Relaxed point defects in Tl4SrTe3 (I4/mcm)

Each is one defect in a periodic cell, named by the atoms that it adds and removes. Nearby atoms may have rearranged, and its site needn't be the most stable one. Unless it was free, the lattice is the bulk crystal's, which may come from another functional.

Tl in place of one Te atom (Sr8Te23Tl33, charge -2, atomic moments summing to 0.4 μB), relaxed in r2SCAN+rVV10:
64
Lattice="-8.9465 -8.9465 0 8.9465 -8.9465 0 0 0 13.2225" pbc="T T T"
Te -1.541 -11.954 0.013
Sr 8.889 -8.97 0.041
Sr -0.049 -8.942 0
Te 1.402 -5.872 0.012
Te -1.409 -3.064 0.064
Tl 1.336 -12.079 1.919
Tl 5.436 -10.398 1.869
Tl 3.023 -7.792 1.982
Tl -1.35 -14.645 2.14
Tl -3.22 -10.265 2.161
Tl -5.787 -7.709 2.151
Tl -1.347 -5.758 2.199
Tl 1.38 -3.128 2.189
Te 4.445 -13.443 3.286
Te -4.448 -13.336 3.279
Te -0.019 -8.998 3.32
Te -8.826 -8.88 3.341
Tl -1.482 -2.84 4.128
Tl 1.355 -14.605 4.446
Tl -1.146 -12.052 4.443
Tl 3.178 -10.248 4.416
Tl 5.839 -7.818 4.375
Tl -5.723 -10.236 4.541
Tl -3.142 -7.675 4.536
Tl 1.35 -5.694 4.472
Te -1.476 -14.92 6.642
Sr -4.42 -13.413 6.58
Te 1.533 -11.908 6.593
Te -2.942 -10.399 6.594
Te 5.987 -10.374 6.617
Sr -8.9 -8.922 6.643
Sr 0.035 -8.896 6.623
Te 3.027 -7.453 6.608
Te -5.907 -7.419 6.643
Te -1.432 -5.913 6.613
Sr -4.399 -4.431 6.582
Te 1.495 -3.011 6.581
Tl -1.239 -12.178 8.739
Tl -5.766 -10.23 8.695
Tl -3.181 -7.611 8.697
Tl -1.261 -3.205 8.694
Tl 1.328 -14.609 8.769
Tl 3.148 -10.195 8.802
Tl 5.724 -7.613 8.877
Tl 1.503 -5.907 8.944
Te -4.398 -13.334 9.89
Te -0.023 -8.924 9.916
Te -4.455 -4.491 9.887
Te -8.881 -8.912 9.95
Tl -3.173 -10.213 11.05
Tl -5.809 -7.67 11.03
Tl -1.291 -5.795 11.033
Tl -1.251 -14.724 11.076
Tl 1.273 -3.138 11.092
Tl 5.721 -10.332 11.224
Tl 1.307 -12.164 11.291
Tl 3.035 -7.81 11.282
Te 1.474 -14.948 13.218
Te -5.953 -10.397 13.21
Tl 3.042 -10.332 13.157
Te -2.983 -7.47 13.202
Te 5.949 -7.453 13.183
Sr -4.472 -4.523 13.191
Sr 4.424 -4.503 13.186

Tl in place of one Sr atom (Sr15Te48Tl65, charge -1), relaxed in r2SCAN+rVV10:
128
Lattice="-17.893 0 0 0 -17.893 0 -8.9465 -8.9465 13.2225" pbc="T T T"
Te -11.951 -16.426 0.015
Te -3.094 -16.429 0.01
Sr -13.406 -13.423 0.004
Sr -4.478 -13.395 0.004
Te -10.415 -11.951 0.015
Te -1.469 -11.949 0.011
Sr -8.953 -8.944 0.001
Sr -0.007 -8.947 0.002
Te -11.955 -7.48 0.01
Te -3.026 -7.488 0.012
Sr -13.429 -4.495 0.004
Sr -4.497 -4.469 0.004
Te -1.467 -3.083 0.025
Te -10.412 -3.017 0.022
Sr -8.951 0 0.001
Tl -0.008 0.002 -0.001
Tl -12.13 -19.213 2.127
Tl -3.073 -19.142 2.093
Tl -14.85 -16.655 2.093
Tl -5.772 -16.577 2.125
Tl -19.159 -14.803 2.094
Tl -10.264 -14.71 2.138
Tl -16.613 -12.096 2.113
Tl -7.685 -12.084 2.123
Tl -12.119 -10.26 2.134
Tl -3.151 -10.255 2.137
Tl -14.74 -7.659 2.131
Tl -5.781 -7.656 2.13
Tl -10.273 -5.751 2.14
Tl -19.242 -5.74 2.138
Tl -7.683 -3.115 2.126
Tl -16.678 -3.017 2.093
Te -8.979 -17.895 3.309
Te -13.401 -13.408 3.316
Te -4.456 -13.4 3.314
Te -17.912 -8.965 3.311
Te -8.971 -8.958 3.28
Te -13.409 -4.472 3.318
Te -4.473 -4.45 3.315
Te -17.932 -17.89 3.384
Tl -12.135 -16.599 4.448
Tl -14.704 -19.241 4.506
Tl -5.718 -19.229 4.472
Tl -3.145 -16.59 4.492
Tl -16.584 -14.714 4.505
Tl -7.639 -14.72 4.485
Tl -19.21 -12.139 4.459
Tl -10.278 -12.117 4.462
Tl -14.708 -10.292 4.491
Tl -5.731 -10.299 4.473
Tl -12.111 -7.652 4.462
Tl -3.143 -7.656 4.474
Tl -16.59 -5.74 4.467
Tl -7.631 -5.749 4.469
Tl -19.224 -3.141 4.486
Tl -10.268 -3.141 4.47
Sr -13.426 -22.366 6.615
Sr -4.479 -22.365 6.616
Te -16.438 -20.906 6.633
Te -7.483 -20.895 6.598
Te -20.915 -19.356 6.615
Te -11.962 -19.362 6.616
Sr -8.955 -17.891 6.613
Te -14.888 -16.428 6.639
Te -19.362 -14.879 6.628
Te -10.423 -14.887 6.585
Sr -13.426 -13.417 6.616
Sr -4.478 -13.417 6.614
Te -16.428 -11.951 6.644
Te -7.488 -11.957 6.599
Te -20.901 -10.415 6.577
Te -11.963 -10.408 6.585
Sr -17.896 -8.946 6.614
Sr -8.95 -8.946 6.551
Te -14.887 -7.479 6.616
Te -5.938 -7.483 6.615
Te -19.368 -5.94 6.628
Te -10.413 -5.931 6.596
Sr -17.901 -17.891 6.672
Te -5.951 -16.421 6.652
Tl -7.632 -23.697 8.74
Tl -12.145 -16.545 8.738
Tl -19.211 -12.114 8.745
Tl -10.266 -12.122 8.721
Tl -23.712 -10.245 8.741
Tl -12.139 -7.601 8.727
Tl -16.584 -23.697 8.759
Tl -19.218 -21.089 8.759
Tl -10.257 -21.096 8.761
Tl -23.713 -19.179 8.754
Tl -14.739 -19.184 8.765
Tl -21.117 -16.538 8.757
Tl -16.573 -14.72 8.766
Tl -7.641 -14.695 8.77
Tl -14.715 -10.236 8.779
Tl -21.13 -7.609 8.755
Te -8.921 -8.945 9.843
Te -22.385 -22.382 9.915
Te -13.444 -22.364 9.912
Te -17.88 -17.876 9.941
Te -8.945 -17.868 9.916
Te -22.398 -13.433 9.915
Te -13.453 -13.424 9.914
Te -17.874 -8.94 9.917
Tl -10.177 -23.813 11.134
Tl -19.172 -23.722 11.103
Tl -16.576 -21.085 11.087
Tl -7.608 -21.098 11.09
Tl -21.072 -19.181 11.099
Tl -12.112 -19.18 11.1
Tl -23.701 -16.58 11.093
Tl -14.729 -16.576 11.093
Tl -19.167 -14.75 11.106
Tl -10.244 -14.742 11.115
Tl -16.583 -12.129 11.089
Tl -7.694 -12.038 11.133
Tl -21.079 -10.258 11.103
Tl -12.005 -10.188 11.135
Tl -23.778 -7.69 11.131
Tl -14.718 -7.622 11.101
Te -25.383 -23.754 13.2
Te -16.441 -23.82 13.205
Te -23.827 -19.35 13.218
Te -14.899 -19.356 13.219
Te -25.383 -14.892 13.219
Te -16.434 -14.888 13.212
Te -23.76 -10.407 13.213
Te -14.9 -10.413 13.214
